Relaxed point defects in GaIn4Te5 (Cmcm)

Each is one defect in a periodic cell, named by the atoms that it adds and removes. Nearby atoms may have rearranged, and its site needn't be the most stable one. Unless it was free, the lattice is the bulk crystal's, which may come from another functional.

One interstitial Ga atom (Ga9In32Te40, charge +2, atomic moments summing to 0.6 μB), relaxed in r2SCAN+rVV10:
81
Lattice="10.6623 -3.6913 0 0 -14.765 0 0 -7.3825 -17.7251" pbc="T T T"
Te 4.284 -17.201 -16.122
Te 6.373 -13.505 -16.107
Te 4.279 -9.793 -16.101
Te 6.39 -20.893 -16.004
Te 1.943 -20.853 -15.917
Te 8.681 -17.158 -15.937
Te 1.983 -13.45 -15.938
Te 0.005 -10.014 -15.917
Te 10.647 -21.071 -15.777
Te 8.65 -9.778 -15.798
In 4.174 -19.628 -14.651
In 6.412 -15.974 -14.682
In 4.25 -12.26 -14.68
In 8.494 -19.632 -14.564
In 2.223 -15.951 -14.645
In 8.512 -12.413 -14.625
In 2.133 -8.636 -14.639
In 6.343 -8.605 -14.574
Ga 10.657 -16.008 -14.519
Ga 0.012 -19.725 -14.435
Ga 0.003 -19.702 -11.957
Ga 10.655 -16 -12.034
In 4.241 -19.662 -11.864
In 2.13 -16.012 -11.877
In 6.409 -15.965 -11.903
In 4.24 -12.264 -11.902
In 8.523 -12.318 -11.863
In 2.143 -8.624 -11.878
In 8.516 -19.677 -11.814
In 6.394 -8.591 -11.805
Te 0.007 -17.382 -10.612
Te 8.671 -17.12 -10.611
Te 1.981 -13.462 -10.648
Te 0.005 -10.009 -10.634
Te 8.673 -9.784 -10.598
Te 1.995 -6.09 -10.594
Te 4.284 -17.19 -10.47
Te 6.362 -13.502 -10.478
Te 6.363 -20.872 -10.431
Te 4.262 -9.831 -10.428
Te 6.363 -16.037 -7.312
Te 4.272 -12.336 -7.276
Te 6.372 -8.643 -7.273
Te 4.289 -4.957 -7.242
Te 8.684 -19.793 -7.118
Te 1.991 -16.078 -7.086
Te 8.683 -12.366 -7.122
Te 0.005 -12.152 -7.112
Te 2.009 -8.676 -7.135
Te 0.016 -4.766 -7.083
In 8.512 -17.237 -5.919
In 6.418 -13.573 -5.906
In 2.134 -13.525 -5.858
In 8.522 -9.828 -5.868
In 4.267 -17.252 -5.849
In 4.253 -9.872 -5.846
Ga 0.024 -9.827 -5.772
In 2.147 -6.156 -5.825
In 6.424 -6.191 -5.829
Ga 0.005 -2.462 -5.695
Ga 0.054 -9.8 -3.296
In 8.503 -17.279 -3.166
Ga 0.002 -2.451 -3.21
In 4.211 -17.297 -3.064
In 2.238 -13.576 -3.091
In 6.391 -13.557 -3.136
In 4.265 -9.866 -3.067
In 8.511 -9.731 -3.104
In 6.419 -6.178 -3.05
In 2.139 -6.146 -3.067
Te 10.659 -15.84 -1.966
Te 8.69 -12.364 -1.927
Te 1.988 -16.075 -1.787
Te 1.988 -8.7 -1.807
Te 8.689 -4.99 -1.794
Te 0.003 -4.75 -1.81
Te 6.412 -16.025 -1.689
Te 4.314 -12.339 -1.629
Te 6.376 -8.641 -1.615
Te 4.281 -4.968 -1.617
Ga 8.644 -14.768 -0.004

One interstitial Te atom (Ga8In32Te41, charge +2), relaxed in r2SCAN+rVV10:
81
Lattice="10.6623 -3.6913 0 0 -14.765 0 0 -7.3825 -17.7251" pbc="T T T"
Te 6.263 -20.665 -16.701
Te 6.473 -13.57 -16.159
Te 4.335 -17.259 -16.106
Te 8.988 -9.968 -16.146
Te 4.297 -9.92 -16.123
Te 0.213 -17.535 -15.984
Te 2.09 -13.517 -15.991
Te 2.133 -20.917 -15.945
Te 0.074 -10.075 -15.914
Te 8.754 -17.211 -15.766
In 6.653 -23.273 -15.74
In 8.533 -19.942 -15.247
In 4.412 -19.758 -14.701
In 2.238 -16.02 -14.664
In 6.405 -15.988 -14.67
In 4.366 -12.387 -14.685
In 8.57 -12.393 -14.675
In 2.206 -8.667 -14.663
Ga 0.098 -19.808 -14.531
Ga 0.183 -12.364 -14.516
Te 7.693 -21.998 -13.287
Ga 0.181 -12.361 -12.057
Ga 0.09 -19.798 -12.044
In 4.406 -19.749 -11.902
In 2.237 -16.007 -11.916
In 6.407 -15.981 -11.909
In 4.365 -12.386 -11.911
In 8.568 -12.387 -11.914
In 2.203 -8.658 -11.924
In 8.532 -19.932 -11.321
Te 8.753 -17.202 -10.802
In 6.64 -8.489 -10.825
Te 0.073 -10.064 -10.671
Te 0.215 -17.525 -10.595
Te 2.091 -13.506 -10.585
Te 2.13 -6.142 -10.646
Te 4.332 -17.254 -10.484
Te 4.292 -9.919 -10.471
Te 6.469 -13.557 -10.428
Te 8.975 -9.961 -10.441
Te 6.248 -20.64 -9.883
Te 6.285 -15.991 -7.263
Te 4.208 -12.298 -7.244
Te 6.316 -8.605 -7.194
Te 1.913 -16.039 -7.098
Te 10.572 -15.771 -7.122
Te 8.609 -12.319 -7.087
Te 1.9 -8.595 -7.13
Te 4.152 -4.879 -7.101
Te 8.641 -19.706 -7.021
Te 10.594 -8.385 -7.022
In 2.031 -13.485 -5.876
In 6.353 -13.524 -5.852
In 4.124 -9.818 -5.86
In 4.167 -17.143 -5.769
In 8.446 -17.131 -5.837
In 8.476 -9.795 -5.794
In 6.35 -6.107 -5.789
Ga 10.612 -13.473 -5.727
In 2.016 -6.118 -5.735
Ga 10.629 -6.088 -5.63
Ga 10.625 -13.465 -3.247
In 8.476 -17.173 -3.09
In 2.017 -13.497 -3.134
In 6.346 -13.481 -3.087
In 4.168 -9.75 -3.097
Ga 10.613 -6.09 -3.15
In 4.128 -17.194 -3.005
In 8.449 -9.742 -3.048
In 2.032 -6.098 -2.993
In 6.357 -6.143 -3.024
Te 10.592 -15.762 -1.856
Te 8.637 -12.314 -1.858
Te 4.148 -12.254 -1.771
Te 1.909 -8.652 -1.774
Te 10.57 -8.386 -1.751
Te 8.609 -4.931 -1.792
Te 1.898 -15.976 -1.742
Te 6.322 -15.98 -1.682
Te 6.293 -8.61 -1.609
Te 4.215 -4.912 -1.627

One interstitial Te atom (Ga8In32Te41, charge +4), relaxed in r2SCAN+rVV10:
81
Lattice="10.6623 -3.6913 0 0 -14.765 0 0 -7.3825 -17.7251" pbc="T T T"
Te 8.787 -22.154 -17.712
Te 4.312 -17.216 -16.127
Te 6.366 -13.502 -16.149
Te 4.299 -9.745 -16.147
Te 6.392 -20.859 -16.028
Te 1.929 -20.834 -15.958
Te 8.691 -17.169 -15.988
Te 2.012 -13.407 -15.976
Te 0.022 -10.009 -15.956
Te 8.632 -9.75 -15.734
Te 10.628 -21.054 -15.618
In 6.451 -15.964 -14.701
In 2.317 -15.866 -14.679
In 8.514 -12.485 -14.667
In 4.282 -12.202 -14.71
In 2.142 -8.625 -14.668
In 4.119 -19.616 -14.634
Ga 10.656 -16.016 -14.561
In 8.408 -19.547 -14.491
In 6.284 -8.55 -14.534
Ga 0.049 -19.782 -14.369
Ga 10.637 -15.999 -12.079
Ga 0.014 -19.723 -11.906
In 2.064 -16.023 -11.889
In 6.432 -15.952 -11.922
In 8.514 -12.27 -11.883
In 4.24 -12.225 -11.938
In 2.16 -8.615 -11.905
In 4.254 -19.71 -11.839
In 6.387 -8.574 -11.767
In 8.486 -19.659 -11.748
Te 10.658 -13.686 -10.71
Te 1.978 -13.453 -10.718
Te 10.65 -21.077 -10.596
Te 4.266 -17.185 -10.553
Te 8.679 -17.089 -10.598
Te 8.666 -9.78 -10.577
Te 2.003 -6.106 -10.566
Te 6.355 -13.478 -10.523
Te 6.355 -20.873 -10.364
Te 4.251 -9.825 -10.417
Te 6.356 -16.039 -7.368
Te 8.678 -12.372 -7.152
Te 4.245 -12.339 -7.246
Te 2.026 -8.67 -7.167
Te 6.379 -8.664 -7.21
Te 4.291 -4.976 -7.211
Te 8.697 -19.828 -7.124
Te 10.655 -15.833 -7.143
Te 1.994 -16.077 -7.001
Te 0.018 -4.777 -7.026
In 8.499 -17.255 -5.988
In 4.312 -17.257 -5.863
In 6.421 -13.59 -5.947
In 2.081 -13.492 -5.85
In 4.229 -9.869 -5.822
In 8.533 -9.877 -5.847
Ga 0.038 -9.808 -5.828
In 2.155 -6.182 -5.796
In 6.437 -6.19 -5.804
Ga 10.653 -6.164 -5.649
Ga 0.103 -9.752 -3.361
In 8.433 -17.356 -3.24
In 6.367 -13.595 -3.182
Ga 10.647 -6.148 -3.163
In 4.173 -17.375 -3.076
In 2.324 -13.632 -3.053
In 8.508 -9.66 -3.065
In 4.249 -9.868 -3.046
In 2.12 -6.18 -3.04
In 6.427 -6.175 -3.027
Te 10.644 -15.858 -2.108
Te 8.689 -12.393 -1.977
Te 2.005 -16.1 -1.76
Te 1.967 -8.729 -1.758
Te 0.01 -4.76 -1.756
Te 6.413 -16.047 -1.691
Te 8.688 -4.975 -1.747
Te 4.353 -12.348 -1.609
Te 6.358 -8.644 -1.585
Te 4.273 -4.999 -1.59

One interstitial Te atom (Ga8In32Te41, charge -2), loosely relaxed in r2SCAN+rVV10:
81
Lattice="10.6623 -3.6913 0 0 -14.765 0 0 -7.3825 -17.7251" pbc="T T T"
Te 10.238 -21.304 -16.294
Te 4.362 -17.295 -16.267
Te 1.956 -13.393 -16.098
Te 4.187 -9.923 -16.077
Te 6.201 -20.931 -16.007
Te 6.309 -13.619 -16.048
Te 10.601 -13.77 -15.867
Te 8.519 -9.876 -15.918
Te 1.812 -20.865 -15.833
Te 8.614 -17.242 -15.834
In 1.884 -16.16 -15.468
In 8.44 -12.398 -14.65
In 6.274 -8.668 -14.651
In 8.472 -19.82 -14.616
In 4.075 -19.621 -14.637
In 2.091 -8.684 -14.64
Ga 10.449 -23.336 -14.486
Ga 10.652 -16.122 -14.509
In 6.263 -16.034 -14.525
In 4.188 -12.457 -14.549
Te 1.187 -16.711 -12.912
In 3.529 -15.19 -12.555
Ga 10.393 -23.303 -11.951
Ga 0.17 -12.432 -12.02
In 4.031 -19.459 -11.879
In 8.471 -12.393 -11.917
In 2.086 -8.6 -11.884
In 6.331 -8.537 -11.877
In 8.551 -19.85 -11.847
In 6.597 -16.162 -11.753
In 4.273 -12.07 -11.783
Te 10.635 -13.754 -10.699
Te 1.805 -6.034 -10.71
Te 6.173 -20.81 -10.559
Te 8.902 -17.302 -10.593
Te 8.477 -9.915 -10.621
Te 6.37 -13.573 -10.498
Te 2.132 -13.399 -10.541
Te 4.366 -17.136 -10.349
Te 4.229 -9.628 -10.343
Te 10.169 -21.356 -10.18
Te 6.406 -16.002 -7.251
Te 4.326 -12.309 -7.269
Te 6.401 -8.606 -7.281
Te 4.285 -4.936 -7.259
Te 8.691 -19.709 -7.079
Te 2 -16.06 -7.127
Te 8.701 -12.366 -7.089
Te 0.009 -12.118 -7.067
Te 1.999 -8.662 -7.066
Te 0.053 -4.773 -7.021
In 2.173 -13.515 -5.873
In 4.263 -17.229 -5.842
In 8.53 -17.183 -5.798
In 6.434 -13.547 -5.824
In 4.285 -9.844 -5.841
In 8.526 -9.814 -5.847
In 2.189 -6.132 -5.77
In 6.427 -6.149 -5.849
Ga 0.016 -9.816 -5.678
Ga 0.022 -2.423 -5.701
Ga 10.659 -13.508 -3.199
Ga 0.023 -2.424 -3.217
In 4.278 -17.225 -3.059
In 2.18 -13.524 -3.123
In 4.281 -9.86 -3.061
In 8.531 -9.798 -3.1
In 6.44 -6.155 -3.075
In 8.507 -17.196 -3.05
In 6.421 -13.553 -3.049
In 2.182 -6.113 -3.023
Te 0.037 -12.156 -1.87
Te 2.004 -16.045 -1.805
Te 8.678 -12.328 -1.813
Te 2.001 -8.68 -1.805
Te 8.7 -4.98 -1.796
Te 0.002 -4.731 -1.825
Te 6.384 -15.998 -1.592
Te 4.282 -12.332 -1.641
Te 6.406 -8.613 -1.642
Te 4.335 -4.921 -1.617

One interstitial Te atom (Ga8In32Te41, charge -4), loosely relaxed in r2SCAN+rVV10:
81
Lattice="10.6623 -3.6913 0 0 -14.765 0 0 -7.3825 -17.7251" pbc="T T T"
Te 3.942 -22.561 -17.447
Te 6.769 -13.687 -16.462
Te 4.273 -17.21 -16.058
Te 1.937 -13.551 -16.045
Te 10.544 -21.074 -15.872
Te 8.713 -17.246 -15.859
Te 0.16 -10.041 -15.853
Te 6.366 -21.02 -15.845
Te 8.7 -9.747 -15.829
Te 1.809 -20.753 -15.625
Te 4.614 -10.686 -15.639
In 2.557 -8.812 -14.921
In 8.556 -12.378 -14.758
In 2.062 -16.015 -14.695
In 6.445 -15.902 -14.728
In 4.197 -19.655 -14.61
In 8.484 -19.71 -14.5
Ga 0.08 -12.396 -14.527
In 6.372 -8.833 -14.495
Ga 10.54 -23.253 -14.339
In 4.419 -13.38 -14.328
In 2.298 -8.631 -12.111
In 6.374 -15.797 -11.952
Ga 0.017 -12.349 -12.027
In 8.45 -12.322 -11.992
Ga 10.534 -23.278 -11.899
In 4.232 -19.591 -11.857
In 2.127 -15.9 -11.927
In 3.961 -11.924 -11.887
In 8.598 -19.594 -11.771
In 6.347 -8.603 -11.728
Te 0.052 -9.937 -10.84
Te 1.935 -6.085 -10.737
Te 8.611 -17.009 -10.602
Te 8.638 -9.841 -10.555
Te 6.389 -20.809 -10.454
Te 0.052 -17.311 -10.51
Te 4.28 -17.094 -10.508
Te 1.85 -13.504 -10.47
Te 6.297 -13.363 -10.51
Te 4.196 -9.511 -10.15
Te 8.598 -19.702 -7.277
Te 6.337 -15.955 -7.264
Te 4.288 -12.276 -7.255
Te 6.392 -8.584 -7.285
Te 4.249 -4.913 -7.276
Te 0.043 -12.047 -7.152
Te 10.622 -8.491 -7.205
Te 1.972 -16.018 -7.095
Te 1.914 -8.614 -7.123
Te 8.618 -12.363 -7.046
In 8.572 -17.181 -5.962
Ga 10.539 -6.156 -5.869
In 6.415 -6.121 -5.865
In 4.232 -17.22 -5.827
In 2.141 -13.458 -5.837
In 6.353 -13.529 -5.761
In 4.217 -9.754 -5.842
In 8.497 -9.786 -5.823
In 2.096 -6.085 -5.847
Ga 10.642 -13.477 -5.679
Ga 10.585 -6.128 -3.415
In 8.486 -17.156 -3.223
Ga 10.636 -13.516 -3.202
In 2.123 -13.53 -3.076
In 4.225 -10.033 -3.07
In 8.477 -9.828 -3.068
In 6.367 -6.171 -3.085
In 2.078 -6.126 -3.091
In 4.208 -17.244 -3.048
In 6.338 -13.598 -2.973
Te 8.657 -4.946 -1.953
Te 1.848 -16.121 -1.904
Te 10.634 -15.839 -1.86
Te 10.599 -8.391 -1.896
Te 8.636 -12.378 -1.794
Te 1.971 -8.675 -1.85
Te 6.312 -8.647 -1.681
Te 4.223 -4.959 -1.651
Te 6.397 -16.114 -1.622
Te 4.199 -12.442 -1.474

One interstitial Te atom (Ga8In32Te41, charge +1, atomic moments summing to 0.6 μB), loosely relaxed in r2SCAN+rVV10:
81
Lattice="10.6623 -3.6913 0 0 -14.765 0 0 -7.3825 -17.7251" pbc="T T T"
Te 6.191 -20.708 -16.757
Te 0.25 -17.548 -16.075
Te 4.34 -17.25 -16.083
Te 6.465 -13.577 -16.138
Te 8.968 -9.956 -16.12
Te 4.28 -9.932 -16.144
Te 2.073 -13.53 -15.963
Te 2.127 -20.921 -15.915
Te 8.755 -17.201 -15.861
Te 0.067 -10.088 -15.896
In 6.616 -23.252 -15.575
In 8.52 -19.955 -15.377
In 4.433 -19.766 -14.702
In 2.205 -16.05 -14.666
In 6.445 -16.017 -14.67
In 4.351 -12.377 -14.686
In 8.572 -12.383 -14.675
In 2.209 -8.684 -14.664
Ga 0.089 -19.764 -14.542
Ga 0.136 -12.391 -14.515
Te 7.755 -21.795 -13.295
Ga 0.086 -19.763 -12.046
Ga 0.133 -12.383 -12.049
In 4.437 -19.76 -11.894
In 2.206 -16.043 -11.917
In 6.449 -16.009 -11.904
In 4.352 -12.375 -11.914
In 8.574 -12.379 -11.915
In 2.211 -8.672 -11.925
In 8.527 -19.938 -11.223
In 6.622 -8.468 -10.997
Te 8.756 -17.189 -10.698
Te 0.071 -10.071 -10.684
Te 2.13 -6.147 -10.675
Te 2.08 -13.524 -10.617
Te 0.25 -17.546 -10.514
Te 4.34 -17.246 -10.503
Te 4.29 -9.926 -10.46
Te 8.964 -9.949 -10.468
Te 6.465 -13.561 -10.45
Te 6.198 -20.688 -9.834
Te 6.285 -15.989 -7.261
Te 4.217 -12.298 -7.246
Te 6.332 -8.61 -7.187
Te 1.921 -16.035 -7.098
Te 10.58 -15.767 -7.127
Te 8.62 -12.318 -7.085
Te 1.905 -8.592 -7.129
Te 4.149 -4.864 -7.088
Te 8.643 -19.708 -7.016
Te 10.591 -8.393 -7.015
In 2.036 -13.483 -5.879
In 4.137 -9.813 -5.869
In 4.169 -17.135 -5.755
In 8.454 -17.129 -5.844
In 6.363 -13.522 -5.849
In 8.475 -9.799 -5.779
In 6.346 -6.113 -5.787
Ga 10.621 -13.474 -5.722
In 2.017 -6.116 -5.731
Ga 10.636 -6.089 -5.631
Ga 10.63 -13.466 -3.24
In 8.474 -17.176 -3.101
In 2.019 -13.493 -3.138
In 6.345 -13.491 -3.084
In 4.174 -9.747 -3.11
Ga 10.621 -6.087 -3.149
In 4.135 -17.188 -2.996
In 8.457 -9.744 -3.035
In 2.038 -6.097 -2.991
In 6.364 -6.14 -3.022
Te 10.589 -15.77 -1.859
Te 8.637 -12.319 -1.853
Te 4.15 -12.243 -1.778
Te 1.921 -8.65 -1.775
Te 8.616 -4.929 -1.789
Te 1.903 -15.969 -1.738
Te 6.335 -15.988 -1.686
Te 10.58 -8.382 -1.749
Te 6.293 -8.609 -1.609
Te 4.22 -4.912 -1.625

One interstitial Te atom (Ga8In32Te41, charge +3, atomic moments summing to 0.6 μB), relaxed in r2SCAN+rVV10:
81
Lattice="10.6623 -3.6913 0 0 -14.765 0 0 -7.3825 -17.7251" pbc="T T T"
Te 6.509 -20.81 -16.064
Te 4.365 -17.144 -16.083
Te 6.416 -13.455 -16.126
Te 4.349 -9.727 -16.127
Te 2.032 -20.788 -15.934
Te 8.76 -17.118 -15.944
Te 2.068 -13.401 -15.922
Te 0.086 -9.984 -15.938
Te 8.765 -9.664 -15.726
Te 0.184 -17.252 -15.593
In 6.511 -15.922 -14.672
In 8.578 -12.424 -14.67
In 4.318 -12.179 -14.676
In 2.198 -8.58 -14.655
In 4.251 -19.577 -14.642
In 6.37 -8.499 -14.582
In 8.572 -19.558 -14.523
In 2.412 -15.823 -14.515
Ga 0.067 -12.288 -14.517
Ga 0.183 -19.637 -14.365
Ga 0.031 -12.273 -12.034
Ga 0.09 -19.649 -11.907
In 6.475 -15.912 -11.894
In 4.279 -12.197 -11.903
In 8.558 -12.223 -11.886
In 2.193 -8.578 -11.896
In 4.317 -19.657 -11.849
In 8.559 -19.629 -11.779
In 2.185 -15.933 -11.757
In 6.446 -8.527 -11.811
Te 0.028 -9.946 -10.685
Te 0.052 -17.33 -10.566
Te 8.724 -17.068 -10.589
Te 2.027 -13.361 -10.608
Te 8.725 -9.721 -10.601
Te 2.065 -6.063 -10.574
Te 4.361 -17.176 -10.471
Te 6.411 -13.432 -10.497
Te 6.425 -20.841 -10.391
Te 4.313 -9.765 -10.435
Te 6.276 -16.074 -7.358
Te 4.185 -12.37 -7.25
Te 4.232 -5.038 -7.274
Te 8.61 -12.41 -7.155
Te 1.972 -8.712 -7.182
Te 6.326 -8.694 -7.229
Te 8.623 -19.858 -7.138
Te 1.913 -16.088 -7.063
Te 10.588 -15.882 -7.116
Te 10.632 -8.504 -7.052
In 8.414 -17.294 -5.982
In 4.188 -17.329 -5.905
In 6.35 -13.628 -5.937
In 8.481 -9.903 -5.865
In 2.035 -13.538 -5.833
Ga 10.64 -13.532 -5.84
In 4.18 -9.902 -5.831
In 2.108 -6.217 -5.821
In 6.366 -6.22 -5.821
Ga 10.597 -6.191 -5.686
Ga 0.018 -9.774 -3.379
In 8.256 -17.412 -3.242
In 6.264 -13.679 -3.176
Ga 10.582 -6.192 -3.202
In 4.085 -17.431 -3.139
In 4.178 -9.914 -3.053
In 8.444 -9.717 -3.089
In 2.068 -6.228 -3.061
In 2.273 -13.708 -3.049
In 6.341 -6.227 -3.042
Te 10.531 -15.927 -2.177
Te 8.591 -12.457 -1.987
Te 1.889 -8.777 -1.771
Te 10.611 -8.498 -1.787
Te 8.614 -5.039 -1.779
Te 1.919 -1.408 -1.769
Te 6.208 -16.14 -1.734
Te 4.271 -12.386 -1.599
Te 6.297 -8.694 -1.598
Te 4.196 -5.048 -1.602
Te 8.848 -14.826 -0.071

One interstitial Te atom (Ga8In32Te41, charge -1, atomic moments summing to 0.6 μB), loosely relaxed in r2SCAN+rVV10:
81
Lattice="10.6623 -3.6913 0 0 -14.765 0 0 -7.3825 -17.7251" pbc="T T T"
Te 10.274 -21.293 -16.273
Te 4.348 -17.293 -16.244
Te 1.943 -13.388 -16.06
Te 4.189 -9.897 -16.089
Te 6.203 -20.924 -16.031
Te 6.294 -13.611 -16.039
Te 1.828 -20.87 -15.855
Te 8.61 -17.224 -15.854
Te 10.585 -13.757 -15.883
Te 8.52 -9.874 -15.944
In 1.896 -16.137 -15.431
In 8.456 -19.809 -14.661
In 2.077 -8.681 -14.65
In 6.287 -8.654 -14.663
In 4.08 -19.633 -14.628
In 4.191 -12.389 -14.573
In 8.433 -12.387 -14.649
Ga 10.458 -23.374 -14.522
Ga 10.627 -16.089 -14.506
In 6.278 -16.038 -14.539
Te 1.255 -16.79 -12.819
In 3.505 -15.229 -12.432
Ga 0.152 -12.405 -12.024
Ga 10.405 -8.634 -11.999
In 8.489 -19.818 -11.893
In 4.049 -19.465 -11.869
In 8.482 -12.392 -11.912
In 2.088 -8.612 -11.896
In 6.333 -8.539 -11.89
In 6.584 -16.121 -11.755
In 4.292 -12.116 -11.791
Te 10.64 -13.748 -10.681
Te 1.822 -6.048 -10.704
Te 8.878 -17.293 -10.615
Te 8.484 -9.901 -10.616
Te 6.194 -20.827 -10.54
Te 6.39 -13.559 -10.461
Te 2.115 -13.392 -10.54
Te 4.235 -9.668 -10.38
Te 10.267 -21.315 -10.338
Te 4.406 -17.157 -10.305
Te 4.321 -12.311 -7.258
Te 6.389 -8.614 -7.268
Te 4.287 -4.937 -7.253
Te 6.406 -15.998 -7.237
Te 8.69 -19.722 -7.078
Te 1.999 -16.062 -7.107
Te 8.698 -12.361 -7.088
Te 0.013 -12.119 -7.07
Te 1.999 -8.664 -7.077
Te 0.028 -4.754 -7.037
In 2.169 -13.514 -5.861
In 4.266 -17.232 -5.834
In 8.537 -17.186 -5.805
In 6.436 -13.54 -5.816
In 4.271 -9.848 -5.831
In 8.521 -9.815 -5.84
In 6.425 -6.156 -5.839
In 2.173 -6.128 -5.795
Ga 0.016 -9.813 -5.683
Ga 0.017 -2.423 -5.687
Ga 10.656 -13.507 -3.203
Ga 0.016 -2.426 -3.204
In 4.269 -17.227 -3.054
In 8.509 -17.204 -3.054
In 2.174 -13.527 -3.112
In 4.277 -9.859 -3.053
In 8.529 -9.8 -3.09
In 6.436 -6.158 -3.064
In 6.422 -13.548 -3.044
In 2.162 -6.106 -3.043
Te 0.031 -12.153 -1.871
Te 1.998 -16.047 -1.797
Te 8.679 -12.33 -1.807
Te 1.995 -8.669 -1.812
Te 10.661 -8.425 -1.817
Te 8.694 -4.98 -1.788
Te 6.384 -16.002 -1.604
Te 4.279 -12.332 -1.639
Te 6.402 -8.617 -1.635
Te 4.315 -4.93 -1.625

In in place of one Ga atom (Ga7In33Te40, charge -2), relaxed in r2SCAN+rVV10:
80
Lattice="10.6623 -3.6913 0 0 -14.765 0 0 -7.3825 -17.7251" pbc="T T T"
Te 6.248 -13.662 -16.185
Te 4.38 -9.923 -16.151
Te 2.087 -20.963 -16.137
Te 8.604 -9.888 -16.146
Te 6.404 -20.909 -15.994
Te 0 -17.504 -15.984
Te 4.244 -17.27 -16.024
Te 8.653 -17.203 -15.903
Te 10.652 -13.717 -15.877
Te 1.964 -13.523 -15.898
In 8.358 -12.367 -14.799
In 2.254 -8.669 -14.763
In 4.155 -19.773 -14.664
In 8.676 -19.807 -14.681
In 1.993 -16.131 -14.68
In 6.385 -16.043 -14.653
In 4.237 -12.339 -14.683
In 6.511 -8.689 -14.702
Ga 10.64 -16.037 -14.543
In 10.659 -10.026 -13.975
Ga 10.658 -15.987 -12.068
In 8.638 -12.109 -12.047
In 2.076 -8.45 -12.004
In 4.174 -19.676 -11.881
In 8.602 -19.666 -11.912
Ga 0.003 -19.423 -11.881
In 2.08 -15.985 -11.908
In 6.415 -15.881 -11.893
In 4.274 -12.218 -11.912
In 6.464 -8.616 -11.906
Te 0.002 -9.952 -10.765
Te 2.006 -13.407 -10.67
Te 6.4 -20.857 -10.555
Te 8.664 -17.096 -10.649
Te 4.282 -17.159 -10.519
Te 6.446 -13.397 -10.54
Te 4.245 -9.742 -10.54
Te 8.645 -9.732 -10.488
Te 2.01 -6.059 -10.467
Te 0.01 -17.143 -10.354
Te 6.38 -16.027 -7.264
Te 4.284 -12.338 -7.267
Te 6.372 -8.636 -7.265
Te 4.294 -4.951 -7.242
Te 8.661 -19.754 -7.056
Te 2.002 -16.055 -7.057
Te 8.697 -12.382 -7.077
Te 1.983 -8.699 -7.077
Te -0.001 -4.764 -7.051
Te 0.005 -12.147 -7.049
In 4.265 -17.254 -5.81
In 8.511 -17.205 -5.802
In 6.416 -13.561 -5.842
In 2.163 -13.51 -5.787
In 4.261 -9.876 -5.83
In 8.504 -9.833 -5.821
In 2.153 -6.151 -5.819
In 6.405 -6.194 -5.8
Ga 0.007 -9.839 -5.655
Ga 0.003 -2.447 -5.68
Ga 0.002 -9.834 -3.171
Ga 0.003 -2.457 -3.199
In 6.412 -13.558 -3.065
In 4.25 -9.883 -3.053
In 8.515 -9.843 -3.062
In 2.142 -6.159 -3.062
In 4.258 -17.256 -3.035
In 8.508 -17.212 -3.044
In 2.155 -13.524 -3.027
In 6.408 -6.203 -3.026
Te 1.982 -16.081 -1.783
Te 10.657 -15.839 -1.797
Te 8.668 -12.378 -1.782
Te 1.996 -8.693 -1.776
Te 10.659 -8.459 -1.813
Te 8.678 -5.002 -1.793
Te 6.372 -16.007 -1.614
Te 4.302 -12.335 -1.605
Te 6.377 -8.672 -1.612
Te 4.27 -4.964 -1.621

In in place of one Te atom (Ga8In33Te39, charge +1), relaxed in r2SCAN+rVV10:
80
Lattice="10.6623 -3.6913 0 0 -14.765 0 0 -7.3825 -17.7251" pbc="T T T"
In 4.008 -15.67 -17.283
Te 6.423 -20.786 -16.082
Te 4.341 -9.858 -16.129
Te 8.729 -9.81 -15.963
Te 2.209 -20.683 -15.889
Te 0.17 -17.417 -15.926
Te 8.558 -17.107 -15.897
Te 6.277 -13.793 -15.917
Te 0.057 -9.98 -15.927
Te 1.905 -13.55 -15.782
In 8.651 -19.683 -14.715
In 4.453 -19.156 -14.695
In 8.525 -12.37 -14.68
In 6.457 -8.551 -14.725
In 2.255 -8.544 -14.708
Ga 0.087 -19.745 -14.553
In 6.032 -16.456 -14.596
In 4.223 -12.282 -14.644
In 2.218 -16.105 -14.468
Ga 10.539 -15.93 -14.482
Ga 0.042 -19.749 -12.075
In 8.586 -19.697 -11.954
Ga 10.624 -15.995 -12.008
In 4.288 -19.606 -11.916
In 8.519 -12.351 -11.913
In 4.266 -12.268 -11.878
In 2.188 -8.628 -11.945
In 6.448 -8.585 -11.947
In 6.384 -16.045 -11.847
In 2.268 -16.079 -11.68
Te 0.016 -17.444 -10.679
Te 1.979 -13.457 -10.654
Te 0.039 -9.984 -10.662
Te 8.703 -9.792 -10.684
Te 2.035 -6.093 -10.674
Te 8.691 -17.188 -10.608
Te 6.437 -20.883 -10.535
Te 6.389 -13.537 -10.487
Te 4.327 -9.795 -10.488
Te 4.347 -17.257 -10.259
Te 4.253 -12.394 -7.281
Te 6.366 -8.644 -7.276
Te 6.357 -16.039 -7.191
Te 4.27 -4.985 -7.231
Te 8.661 -19.777 -7.06
Te 10.633 -15.88 -7.089
Te 8.627 -12.397 -7.116
Te 1.934 -8.692 -7.101
Te 10.634 -8.453 -7.065
Te 1.957 -16.088 -7.04
In 4.218 -9.905 -5.932
In 8.492 -9.854 -5.855
In 4.223 -17.287 -5.796
In 8.506 -17.239 -5.789
In 6.383 -13.56 -5.803
In 2.118 -13.534 -5.801
In 2.112 -6.151 -5.833
In 6.398 -6.202 -5.812
Ga 10.609 -13.564 -5.739
Ga 10.633 -6.16 -5.648
Ga 10.545 -13.617 -3.257
In 4.233 -9.945 -3.173
Ga 10.631 -6.157 -3.164
In 8.568 -9.899 -3.095
In 2.124 -6.093 -3.083
In 4.22 -17.256 -3.016
In 8.485 -17.24 -3.032
In 6.382 -13.56 -3.024
In 2.118 -13.535 -3.04
In 6.386 -6.167 -3.037
Te 1.939 -8.719 -1.954
Te 1.952 -16.076 -1.761
Te 10.629 -15.855 -1.786
Te 8.665 -12.402 -1.771
Te 10.632 -8.475 -1.775
Te 8.642 -5.016 -1.752
Te 6.346 -8.705 -1.701
Te 6.352 -16.026 -1.6
Te 4.252 -12.313 -1.598
Te 4.255 -4.977 -1.581
